Relaxed structures: P6/mmm TaB2(10-12) on Fdd2 Sr3As4(010)

5 cells of TaB2(10-12) on 2 of Sr3As4(010), with [10-1-1] along [001]; the film is strained by −3.5% and −4.7% in the plane and +2.2% along its normal. The learned potential PET-MAD placed the film on the substrate, for up to three pairs of terminations. DFT then relaxed up to 6 Å on each side of the interface, with the rest of the substrate held and the rest of the film rigid, and the same atoms of each slab alone.

The interface (40 As, 80 B, 30 Sr and 40 Ta atoms), relaxed in r2SCAN+rVV10:
190
Lattice="5.9836 0 0 0 14.8715 0 0 0 48" pbc="T T F"
As 4.449 4.974 7.225
As 1.458 12.41 7.225
Sr 1.485 3.936 7.322
Sr 4.477 11.372 7.322
As 2.946 1.295 8.443
As 5.938 8.73 8.443
As 5.949 6.245 8.713
As 2.958 13.681 8.713
Sr 2.995 7.372 8.79
Sr 0.003 14.808 8.79
As 1.413 2.442 10.056
Sr 4.375 3.7 10.133
As 4.405 9.878 10.056
Sr 1.383 11.135 10.133
Sr 2.82 0.04 11.641
Sr 5.812 7.476 11.641
As 2.868 6.129 11.709
As 5.86 13.565 11.709
As 4.502 2.44 13.078
Sr 1.504 3.718 13.12
As 1.51 9.876 13.078
Sr 4.495 11.154 13.12
As 4.502 4.996 13.162
As 1.51 12.432 13.162
As 2.882 1.277 14.546
As 5.874 8.713 14.546
Sr 2.841 7.404 14.603
Sr 5.833 14.84 14.603
Sr 4.337 3.686 16.11
Sr 1.345 11.122 16.11
As 1.387 4.995 16.166
As 4.378 12.431 16.166
Sr 3 0 17.593
As 0.014 1.278 17.55
As 3.006 6.158 17.635
Sr 0.008 7.436 17.593
As 3.006 8.714 17.55
As 0.014 13.593 17.635
As 4.378 2.441 19.019
As 1.387 9.877 19.019
Sr 1.345 3.75 19.075
Sr 4.337 11.186 19.075
Sr 5.833 0.032 20.582
As 5.874 6.159 20.639
Sr 2.841 7.468 20.582
As 2.882 13.595 20.639
As 1.51 2.44 22.023
As 4.502 9.876 22.023
Sr 4.495 3.718 22.065
As 1.51 4.996 22.108
Sr 1.504 11.154 22.065
As 4.502 12.432 22.108
Sr 5.798 7.404 23.347
As 2.807 8.801 23.481
As 5.967 1.29 23.617
Sr 2.852 14.852 23.736
Sr 1.655 3.8 25.02
As 4.742 4.927 25.04
Sr 4.063 11.111 25.126
As 0.233 8.822 25.846
As 1.439 12.831 25.861
As 0.117 6.495 26.378
Sr 3.132 7.433 26.485
Sr 5.958 0.046 27.61
As 3.006 1.487 27.807
As 3.131 13.147 27.814
As 2.557 4.631 27.9
As 3.241 10.025 28.011
Sr 0.245 10.721 28.07
Sr 5.544 4.183 28.192
Ta 2.721 2.831 30.009
Ta 2.761 14.746 30.014
Ta 2.723 5.783 30.087
Ta 2.778 8.792 30.106
Ta 2.802 11.772 30.07
B 0.476 8.799 30.536
B 0.492 14.732 30.505
B 0.476 2.832 30.558
B 0.457 5.801 30.557
B 0.516 11.769 30.574
B 1.155 7.3 30.697
B 1.182 1.345 30.829
B 1.211 13.256 30.833
B 1.164 4.321 30.887
B 1.2 10.273 30.857
Ta 4.967 1.353 31.524
Ta 4.962 7.298 31.515
Ta 4.977 13.249 31.505
Ta 4.949 4.32 31.564
Ta 4.989 10.275 31.558
B 2.675 1.35 31.879
B 2.665 4.321 31.903
B 2.664 7.293 31.932
B 2.688 10.269 31.904
B 2.686 13.256 31.895
B 3.393 2.832 32.369
B 3.396 5.812 32.395
B 3.408 8.78 32.402
B 3.414 11.765 32.384
B 3.41 14.737 32.361
Ta 1.151 2.833 32.913
Ta 1.146 5.81 32.92
Ta 1.155 8.784 32.91
Ta 1.166 11.766 32.897
Ta 1.159 14.734 32.881
B 4.841 2.83 33.374
B 4.847 5.814 33.381
B 4.853 8.784 33.375
B 4.856 11.768 33.367
B 4.852 14.734 33.357
B 5.574 1.346 33.833
B 5.569 4.32 33.847
B 5.577 7.3 33.843
B 5.578 10.278 33.844
B 5.58 13.252 33.836
Ta 3.306 1.347 34.322
Ta 3.303 4.322 34.328
Ta 3.306 7.301 34.34
Ta 3.309 10.278 34.33
Ta 3.312 13.25 34.319
B 1.033 1.347 34.802
B 1.033 4.325 34.806
B 1.033 7.302 34.811
B 1.037 10.275 34.798
B 1.038 13.25 34.8
B 1.75 2.835 35.289
B 1.748 5.812 35.29
B 1.748 8.788 35.29
B 1.751 11.764 35.289
B 1.749 14.735 35.286
Ta 5.469 2.839 35.773
Ta 5.469 5.813 35.773
Ta 5.469 8.787 35.773
Ta 5.469 11.761 35.773
Ta 5.469 14.736 35.773
B 3.177 2.838 36.237
B 3.177 5.813 36.237
B 3.177 8.787 36.237
B 3.177 11.761 36.237
B 3.177 14.736 36.237
B 3.891 1.351 36.708
B 3.891 4.325 36.708
B 3.891 7.3 36.708
B 3.891 10.274 36.708
B 3.891 13.248 36.708
Ta 1.62 1.351 37.216
Ta 1.62 4.325 37.216
Ta 1.62 7.3 37.216
Ta 1.62 10.274 37.216
Ta 1.62 13.248 37.216
B 5.323 1.351 37.664
B 5.323 4.325 37.664
B 5.323 7.3 37.664
B 5.323 10.274 37.664
B 5.323 13.249 37.664
B 0.075 2.838 38.138
B 0.075 5.812 38.138
B 0.075 8.787 38.138
B 0.075 11.761 38.138
B 0.075 14.735 38.138
Ta 3.746 2.838 38.585
Ta 3.746 5.812 38.585
Ta 3.746 8.786 38.585
Ta 3.746 11.761 38.585
Ta 3.746 14.735 38.585
B 1.506 2.838 39.219
B 1.506 5.813 39.219
B 1.506 8.787 39.219
B 1.506 11.761 39.219
B 1.506 14.736 39.219
B 2.203 1.35 39.717
B 2.203 4.325 39.717
B 2.203 7.299 39.717
B 2.203 10.273 39.717
B 2.203 13.248 39.717
Ta 5.861 1.351 39.957
Ta 5.861 4.325 39.957
Ta 5.861 7.3 39.957
Ta 5.861 10.274 39.957
Ta 5.861 13.248 39.957
B 3.652 1.35 40.603
B 3.652 4.324 40.603
B 3.652 7.298 40.603
B 3.652 10.273 40.603
B 3.652 13.247 40.603
B 4.433 2.836 40.856
B 4.433 5.81 40.856
B 4.433 8.785 40.856
B 4.433 11.759 40.856
B 4.433 14.733 40.856

The slab of Fdd2 Sr3As4(010) alone (40 As and 30 Sr atoms), relaxed in r2SCAN+rVV10:
70
Lattice="5.9836 0 0 0 14.8715 0 0 0 34.56" pbc="T T F"
As 4.449 4.974 6.916
As 1.458 12.41 6.916
Sr 1.485 3.936 7.013
Sr 4.477 11.372 7.013
As 2.946 1.295 8.133
As 5.938 8.73 8.133
As 5.949 6.245 8.404
As 2.958 13.681 8.404
Sr 2.995 7.372 8.481
Sr 0.003 14.808 8.481
As 1.413 2.442 9.747
As 4.405 9.878 9.747
Sr 4.375 3.7 9.824
Sr 1.383 11.135 9.824
Sr 2.82 0.04 11.332
Sr 5.812 7.476 11.332
As 2.868 6.129 11.4
As 5.86 13.565 11.4
As 4.502 2.44 12.769
Sr 1.504 3.718 12.811
As 1.51 9.876 12.769
Sr 4.495 11.154 12.811
As 4.502 4.996 12.853
As 1.51 12.432 12.853
As 2.882 1.277 14.237
As 5.874 8.713 14.237
Sr 2.841 7.404 14.294
Sr 5.833 14.84 14.294
Sr 4.337 3.686 15.801
Sr 1.345 11.122 15.801
As 1.387 4.995 15.857
As 4.378 12.431 15.857
As 0.014 1.278 17.241
As 3.006 8.714 17.241
Sr 3 0 17.284
As 3.006 6.158 17.326
Sr 0.008 7.436 17.284
As 0.014 13.593 17.326
As 4.378 2.441 18.71
As 1.387 9.877 18.71
Sr 1.345 3.75 18.766
Sr 4.337 11.186 18.766
Sr 5.833 0.032 20.273
As 5.874 6.159 20.33
Sr 2.841 7.468 20.273
As 2.882 13.595 20.33
As 1.51 2.44 21.714
As 4.502 9.876 21.714
Sr 4.495 3.718 21.756
As 1.51 4.996 21.798
Sr 1.504 11.154 21.756
As 4.502 12.432 21.798
As 5.864 1.289 23.159
Sr 5.816 7.379 23.245
As 2.872 8.725 23.159
Sr 2.824 14.815 23.245
Sr 1.383 3.713 24.744
Sr 4.375 11.148 24.744
As 4.409 4.971 24.838
As 1.418 12.407 24.838
Sr 0.021 0.058 26.096
Sr 3.013 7.495 26.096
As 2.969 1.182 26.156
As 5.961 8.618 26.157
As 5.966 6.127 26.435
As 2.974 13.563 26.434
As 1.464 2.449 27.636
Sr 4.473 3.49 27.582
As 4.455 9.886 27.636
Sr 1.48 10.927 27.583

The strained slab of P6/mmm TaB2(10-12) alone (80 B and 40 Ta atoms), relaxed in r2SCAN+rVV10:
120
Lattice="5.9836 0 0 0 14.8715 0 0 0 24" pbc="T T F"
Ta 2.743 2.827 6.659
Ta 2.743 5.801 6.659
Ta 2.743 8.776 6.659
Ta 2.743 11.75 6.659
Ta 2.743 14.725 6.659
B 1.079 1.34 6.971
B 0.404 2.827 6.982
B 1.079 4.314 6.97
B 0.404 5.801 6.982
B 1.079 7.289 6.971
B 0.404 8.776 6.982
B 1.079 10.263 6.97
B 0.404 11.75 6.982
B 1.079 13.237 6.971
B 0.404 14.724 6.982
Ta 4.941 1.34 7.972
Ta 4.941 4.314 7.972
Ta 4.941 7.289 7.972
Ta 4.941 10.263 7.972
Ta 4.941 13.237 7.972
B 2.618 1.34 8.392
B 2.618 4.314 8.392
B 2.618 7.289 8.392
B 2.618 10.263 8.392
B 2.618 13.237 8.392
B 3.369 2.827 8.884
B 3.369 5.801 8.884
B 3.369 8.776 8.884
B 3.369 11.75 8.884
B 3.369 14.725 8.884
Ta 1.114 2.827 9.382
Ta 1.114 5.802 9.382
Ta 1.114 8.776 9.382
Ta 1.114 11.75 9.382
Ta 1.114 14.725 9.382
B 4.821 2.827 9.837
B 4.821 5.802 9.837
B 4.821 8.776 9.837
B 4.821 11.75 9.837
B 4.821 14.725 9.837
B 5.543 1.34 10.315
B 5.543 4.314 10.315
B 5.543 7.289 10.315
B 5.543 10.263 10.315
B 5.543 13.237 10.315
Ta 3.268 1.34 10.786
Ta 3.268 4.314 10.786
Ta 3.268 7.289 10.786
Ta 3.268 10.263 10.786
Ta 3.268 13.237 10.786
B 0.997 1.34 11.265
B 0.997 4.314 11.265
B 0.997 7.289 11.265
B 0.997 10.263 11.265
B 0.997 13.237 11.265
B 1.71 2.827 11.764
B 1.71 5.802 11.764
B 1.71 8.776 11.764
B 1.71 11.75 11.764
B 1.71 14.725 11.764
Ta 5.427 2.827 12.251
Ta 5.427 5.802 12.251
Ta 5.427 8.776 12.251
Ta 5.427 11.75 12.251
Ta 5.427 14.725 12.251
B 3.135 2.827 12.715
B 3.135 5.801 12.715
B 3.135 8.776 12.715
B 3.135 11.75 12.715
B 3.135 14.724 12.715
B 3.85 1.34 13.186
B 3.85 4.314 13.186
B 3.85 7.289 13.186
B 3.85 10.263 13.186
B 3.85 13.237 13.186
Ta 1.579 1.34 13.694
Ta 1.579 4.314 13.694
Ta 1.579 7.288 13.694
Ta 1.579 10.263 13.694
Ta 1.579 13.237 13.694
B 5.282 1.34 14.142
B 5.282 4.314 14.142
B 5.282 7.289 14.142
B 5.282 10.263 14.142
B 5.282 13.237 14.142
B 0.034 2.827 14.616
B 0.034 5.801 14.616
B 0.034 8.776 14.616
B 0.034 11.75 14.616
B 0.034 14.724 14.616
Ta 3.705 2.827 15.063
Ta 3.705 5.801 15.063
Ta 3.705 8.775 15.063
Ta 3.705 11.75 15.063
Ta 3.705 14.724 15.063
B 1.465 2.827 15.696
B 1.465 5.801 15.696
B 1.465 8.776 15.696
B 1.465 11.75 15.696
B 1.465 14.725 15.696
B 2.162 1.339 16.195
B 2.162 4.314 16.195
B 2.162 7.288 16.195
B 2.162 10.262 16.195
B 2.162 13.237 16.195
Ta 5.82 1.34 16.435
Ta 5.82 4.314 16.435
Ta 5.82 7.288 16.435
Ta 5.82 10.263 16.435
Ta 5.82 13.237 16.435
B 3.611 1.339 17.081
B 3.611 4.313 17.081
B 3.611 7.287 17.081
B 3.611 10.261 17.081
B 3.611 13.236 17.081
B 4.391 2.825 17.334
B 4.391 5.799 17.334
B 4.391 8.774 17.334
B 4.391 11.748 17.334
B 4.391 14.722 17.334

The interface (40 As, 80 B, 30 Sr and 40 Ta atoms), relaxed in r2SCAN+rVV10:
190
Lattice="5.9836 0 0 0 14.8715 0 0 0 48" pbc="T T F"
As 4.449 4.974 7.448
As 1.458 12.41 7.448
Sr 1.485 3.936 7.544
Sr 4.477 11.372 7.544
As 2.946 1.295 8.665
As 5.938 8.73 8.665
As 5.949 6.245 8.936
As 2.958 13.681 8.936
Sr 2.995 7.372 9.012
Sr 0.003 14.808 9.012
As 1.413 2.442 10.279
As 4.405 9.878 10.279
Sr 4.375 3.7 10.356
Sr 1.383 11.135 10.356
Sr 2.82 0.04 11.864
As 2.868 6.129 11.932
Sr 5.812 7.476 11.864
As 5.86 13.565 11.932
As 4.502 2.44 13.3
Sr 1.504 3.718 13.343
As 1.51 9.876 13.3
Sr 4.495 11.154 13.343
As 4.502 4.996 13.385
As 1.51 12.432 13.385
As 2.882 1.277 14.769
Sr 2.841 7.404 14.825
As 5.874 8.713 14.769
Sr 5.833 14.84 14.825
Sr 4.337 3.686 16.332
Sr 1.345 11.122 16.332
As 1.387 4.995 16.389
As 4.378 12.431 16.389
Sr 3 0 17.815
As 0.014 1.278 17.773
Sr 0.008 7.436 17.815
As 3.006 8.714 17.773
As 3.006 6.158 17.858
As 0.014 13.593 17.858
As 4.378 2.441 19.242
As 1.387 9.877 19.242
Sr 1.345 3.75 19.298
Sr 4.337 11.186 19.298
Sr 5.833 0.032 20.805
Sr 2.841 7.468 20.805
As 5.874 6.159 20.862
As 2.882 13.595 20.862
As 1.51 2.44 22.246
As 4.502 9.876 22.246
Sr 4.495 3.718 22.288
As 1.51 4.996 22.33
Sr 1.504 11.154 22.288
As 4.502 12.432 22.33
Sr 5.853 7.419 23.713
As 2.888 8.725 23.724
As 5.908 1.3 23.755
Sr 2.789 14.796 23.789
Sr 1.605 3.605 25.166
As 4.511 4.934 25.214
Sr 4.234 11.143 25.24
As 1.247 12.517 25.421
As 3.345 1.009 26.633
As 0.077 8.499 26.618
As 0.147 6.078 26.661
As 2.884 13.492 27.038
Sr 3.083 6.991 27.138
Sr 5.158 3.47 27.836
Sr 1.14 10.927 28.047
Sr 0.051 14.607 28.005
As 4.267 9.616 28.066
As 2.085 2.371 28.405
B 3.64 2.58 29.832
B 3.635 8.538 29.786
B 3.623 5.554 29.855
B 3.599 11.506 29.917
B 3.665 14.49 29.878
B 4.398 12.997 30.115
B 4.399 1.094 30.153
B 4.39 7.023 30.167
B 4.452 10.042 30.187
B 4.344 4.083 30.257
Ta 2.146 1.092 30.82
Ta 2.124 4.097 30.845
Ta 2.156 7.041 30.84
Ta 2.184 13.008 30.838
Ta 2.202 10.018 30.905
B 5.841 7.056 31.046
B 5.857 12.992 31.008
B 5.825 1.097 31.074
B 5.819 4.074 31.078
B 5.881 10.029 31.118
B 0.532 2.583 31.587
B 0.536 5.567 31.573
B 0.573 8.526 31.576
B 0.577 11.527 31.588
B 0.548 14.479 31.566
Ta 4.316 8.532 32.148
Ta 4.277 2.582 32.197
Ta 4.287 5.567 32.182
Ta 4.324 11.523 32.2
Ta 4.301 14.482 32.198
B 1.98 2.582 32.63
B 1.98 5.56 32.634
B 1.984 14.483 32.636
B 1.999 8.524 32.652
B 1.998 11.52 32.657
B 2.73 1.093 33.121
B 2.723 4.072 33.118
B 2.739 7.047 33.111
B 2.75 10.022 33.125
B 2.741 13 33.11
Ta 0.455 1.097 33.616
Ta 0.452 4.071 33.617
Ta 0.459 7.046 33.616
Ta 0.467 10.022 33.607
Ta 0.466 13 33.637
B 4.162 1.094 34.092
B 4.161 4.072 34.084
B 4.167 7.05 34.082
B 4.174 10.018 34.082
B 4.169 12.996 34.089
B 4.885 2.585 34.571
B 4.888 5.561 34.571
B 4.892 8.531 34.567
B 4.891 11.508 34.576
B 4.889 14.483 34.574
Ta 2.611 2.586 35.017
Ta 2.612 5.56 35.011
Ta 2.617 8.531 35.036
Ta 2.615 11.503 35.025
Ta 2.614 14.482 35.032
B 0.341 2.584 35.531
B 0.341 5.559 35.531
B 0.341 8.533 35.531
B 0.341 11.507 35.531
B 0.341 14.481 35.531
B 1.042 1.097 36.004
B 1.042 4.071 36.004
B 1.042 7.045 36.004
B 1.042 10.02 36.004
B 1.042 12.994 36.004
Ta 4.753 1.097 36.508
Ta 4.753 4.071 36.508
Ta 4.753 7.045 36.508
Ta 4.753 10.02 36.508
Ta 4.753 12.994 36.508
B 2.47 1.097 36.945
B 2.47 4.072 36.945
B 2.47 7.046 36.945
B 2.47 10.02 36.945
B 2.47 12.994 36.945
B 3.195 2.585 37.421
B 3.195 5.559 37.421
B 3.195 8.533 37.421
B 3.195 11.507 37.421
B 3.195 14.482 37.421
Ta 0.913 2.584 37.898
Ta 0.913 5.558 37.898
Ta 0.913 8.532 37.898
Ta 0.913 11.507 37.898
Ta 0.913 14.481 37.898
B 4.637 2.584 38.396
B 4.637 5.559 38.396
B 4.637 8.533 38.396
B 4.637 11.507 38.396
B 4.637 14.482 38.396
B 5.383 1.098 38.879
B 5.383 4.072 38.879
B 5.383 7.047 38.879
B 5.383 10.021 38.879
B 5.383 12.995 38.879
Ta 3.05 1.098 39.265
Ta 3.05 4.072 39.265
Ta 3.05 7.046 39.265
Ta 3.05 10.021 39.265
Ta 3.05 12.995 39.265
B 0.873 1.096 40.101
B 0.873 4.071 40.101
B 0.873 7.045 40.101
B 0.873 10.019 40.101
B 0.873 12.994 40.101
B 1.574 2.583 40.266
B 1.574 5.558 40.266
B 1.574 8.532 40.266
B 1.574 11.506 40.266
B 1.574 14.48 40.266
Ta 5.214 2.585 40.63
Ta 5.214 5.559 40.63
Ta 5.214 8.534 40.63
Ta 5.214 11.508 40.63
Ta 5.214 14.482 40.63

The strained slab of P6/mmm TaB2(10-12) alone (80 B and 40 Ta atoms), relaxed in r2SCAN+rVV10:
120
Lattice="5.9836 0 0 0 14.8715 0 0 0 24" pbc="T T F"
B 3.598 2.571 6.615
B 3.598 5.545 6.615
B 3.598 8.52 6.615
B 3.598 11.494 6.615
B 3.598 14.468 6.615
B 4.364 1.084 6.872
B 4.364 4.058 6.872
B 4.364 7.033 6.872
B 4.364 10.007 6.872
B 4.364 12.981 6.872
Ta 2.138 1.084 7.516
Ta 2.138 4.058 7.516
Ta 2.138 7.033 7.516
Ta 2.138 10.007 7.516
Ta 2.138 12.981 7.516
B 5.805 1.084 7.777
B 5.805 4.058 7.777
B 5.805 7.033 7.777
B 5.805 10.007 7.777
B 5.805 12.981 7.777
B 0.517 2.571 8.28
B 0.517 5.545 8.28
B 0.517 8.52 8.28
B 0.517 11.494 8.28
B 0.517 14.468 8.28
Ta 4.275 2.571 8.904
Ta 4.275 5.545 8.904
Ta 4.275 8.52 8.904
Ta 4.275 11.494 8.904
Ta 4.275 14.468 8.904
B 1.958 2.571 9.324
B 1.958 5.545 9.324
B 1.958 8.52 9.324
B 1.958 11.494 9.324
B 1.958 14.468 9.324
B 2.705 1.084 9.796
B 2.705 4.058 9.796
B 2.705 7.033 9.796
B 2.705 10.007 9.796
B 2.705 12.981 9.796
Ta 0.431 1.084 10.313
Ta 0.431 4.058 10.313
Ta 0.431 7.033 10.313
Ta 0.431 10.007 10.313
Ta 0.431 12.981 10.313
B 4.13 1.084 10.787
B 4.13 4.058 10.787
B 4.13 7.033 10.787
B 4.13 10.007 10.787
B 4.13 12.981 10.787
B 4.852 2.571 11.275
B 4.852 5.545 11.275
B 4.852 8.52 11.275
B 4.852 11.494 11.275
B 4.852 14.468 11.275
Ta 2.572 2.571 11.723
Ta 2.572 5.545 11.723
Ta 2.572 8.52 11.723
Ta 2.572 11.494 11.723
Ta 2.572 14.468 11.723
B 0.306 2.571 12.232
B 0.306 5.546 12.232
B 0.306 8.52 12.232
B 0.306 11.494 12.232
B 0.306 14.469 12.232
B 1.007 1.084 12.705
B 1.007 4.058 12.705
B 1.007 7.032 12.705
B 1.007 10.007 12.705
B 1.007 12.981 12.705
Ta 4.718 1.084 13.21
Ta 4.718 4.058 13.21
Ta 4.718 7.032 13.21
Ta 4.718 10.007 13.21
Ta 4.718 12.981 13.21
B 2.435 1.084 13.647
B 2.435 4.059 13.647
B 2.435 7.033 13.647
B 2.435 10.007 13.647
B 2.435 12.982 13.647
B 3.16 2.572 14.122
B 3.16 5.546 14.122
B 3.16 8.52 14.122
B 3.16 11.495 14.122
B 3.16 14.469 14.122
Ta 0.878 2.571 14.599
Ta 0.878 5.545 14.599
Ta 0.878 8.519 14.599
Ta 0.878 11.494 14.599
Ta 0.878 14.468 14.599
B 4.602 2.571 15.098
B 4.602 5.546 15.098
B 4.602 8.52 15.098
B 4.602 11.494 15.098
B 4.602 14.469 15.098
B 5.348 1.085 15.581
B 5.348 4.059 15.581
B 5.348 7.034 15.581
B 5.348 10.008 15.581
B 5.348 12.982 15.581
Ta 3.015 1.085 15.967
Ta 3.015 4.059 15.967
Ta 3.015 7.033 15.967
Ta 3.015 10.008 15.967
Ta 3.015 12.982 15.967
B 0.838 1.083 16.802
B 0.838 4.058 16.802
B 0.838 7.032 16.802
B 0.838 10.006 16.802
B 0.838 12.981 16.802
B 1.539 2.57 16.968
B 1.539 5.545 16.968
B 1.539 8.519 16.968
B 1.539 11.493 16.968
B 1.539 14.468 16.968
Ta 5.179 2.572 17.332
Ta 5.179 5.546 17.332
Ta 5.179 8.521 17.332
Ta 5.179 11.495 17.332
Ta 5.179 14.469 17.332
